Relaxed structures from a DFT study of the aqueous cleavage of the Sn-N bond of Sn(OH)3-NHSn(OH)3 (a cluster model of the oxidised surface of a nitride of Sn) by water; 3 further explicit waters, hydrolysis

They can include metastable forms and fragments. Learned potentials proposed many of the starting structures.

The reactants' complex (15 H, 1 N, 10 O and 2 Sn atoms, singlet), relaxed in B3LYP-D4 in a continuum of water:
28
pbc="F F F"
O 1.753 2.769 -2.323
Sn 1.082 1.22 -1.249
O -0.078 0.541 -2.791
O 2.088 -0.545 -1.163
N -0.696 1.146 -0.062
Sn -1.035 -0.454 1.398
O -1.797 0.939 2.657
O -2.7 -0.937 0.31
O 1.012 0.06 2.129
O 0.115 -1.834 0.061
O -1.064 -1.942 2.767
O -1.493 -1.708 -2.066
O 1.948 1.853 0.54
H 2.321 3.339 -1.78
H 0.422 0.445 -3.616
H 2.879 -0.462 -0.605
H -1.507 1.132 -0.689
H -1.913 0.573 3.547
H -3.178 -1.676 0.717
H -2.13 -1.386 -1.387
H -0.764 2.024 0.466
H -0.436 -1.973 -0.766
H -0.783 -2.78 2.369
H 1.491 0.775 1.57
H -1.034 -0.893 -2.395
H 2.913 1.939 0.483
H 0.974 -1.462 -0.301
H 1.609 -0.705 2.18

The products' complex (15 H, 1 N, 10 O and 2 Sn atoms, singlet), relaxed in B3LYP-D4 in a continuum of water:
28
pbc="F F F"
O 1.292 -0.367 1.289
Sn 1.882 0.474 -0.424
O 1.497 -1.238 -1.51
O 0.46 1.465 -1.457
N 2.318 2.293 0.808
Sn -2.211 -1.221 -0.012
O -3.614 -2.148 -1.092
O -0.703 -2.243 0.853
O -1.929 0.741 -0.248
O -3.409 -1.063 1.621
O -0.995 -1.644 -1.812
O -0.703 1.399 2.216
O 3.807 0.617 -0.956
H 0.67 -1.118 1.12
H 1.917 -1.216 -2.385
H 0.485 2.426 -1.323
H 1.484 2.579 1.333
H -4.45 -2.173 -0.598
H -0.966 -2.521 1.745
H 0.019 -1.472 -1.716
H 3.061 2.106 1.49
H 4.067 -0.12 -1.532
H -1.287 -1.175 -2.611
H -2.991 -0.507 2.298
H -1.237 1.306 1.397
H 0.037 0.777 2.047
H 2.62 3.089 0.238
H -1.123 0.955 -0.78
